Relaxed crystal structures

Sn7S8 (Fm-3m), relaxed in r2SCAN+rVV10:
{"group": "Fm-3m", "cell": {"a": 11.443}, "sites": [["Sn", "4a", 0, 0, 0], ["Sn", "24d", 0, 0.25, 0.25], ["S", "8c", 0.25, 0.25, 0.25], ["S", "24e", 0.2316, 0, 0]]}

SnS2 (I41/amd), relaxed in r2SCAN+rVV10:
{"group": "I4_1/amd", "origin": 1, "cell": {"a": 5.253, "c": 10.708}, "sites": [["Sn", "4a", 0, 0, 0], ["S", "8e", 0, 0, 0.2259]]}

Hg2Sn3S8 (R-3m), relaxed in r2SCAN+rVV10:
{"group": "R-3m", "cell": {"a": 7.581, "c": 18.247}, "sites": [["Hg", "6c", 0, 0, 0.4133], ["Sn", "9d", 0.5, 0, 0.5], ["S", "6c", 0, 0, 0.2469], ["S", "18h", 0.8139, 0.1861, 0.4174]]}

Cd2Sn3S8 (R-3m), relaxed in r2SCAN+rVV10:
{"group": "R-3m", "cell": {"a": 7.602, "c": 17.959}, "sites": [["Cd", "6c", 0, 0, 0.4029], ["Sn", "9d", 0.5, 0, 0.5], ["S", "6c", 0, 0, 0.2492], ["S", "18h", 0.8144, 0.1856, 0.4181]]}

Hg2Sn3S8 (C2/m), relaxed in r2SCAN+rVV10:
{"group": "C2/m", "cell": {"a": 12.996, "b": 7.587, "c": 6.511, "beta": 110.6}, "sites": [["Hg", "4i", 0.1348, 0, 0.0951], ["Sn", "2b", 0, 0.5, 0], ["Sn", "4h", 0, 0.2461, 0.5], ["S", "4i", 0.1179, 0.5, 0.7526], ["S", "4i", 0.1287, 0, 0.711], ["S", "8j", 0.124, 0.2808, 0.2744]]}
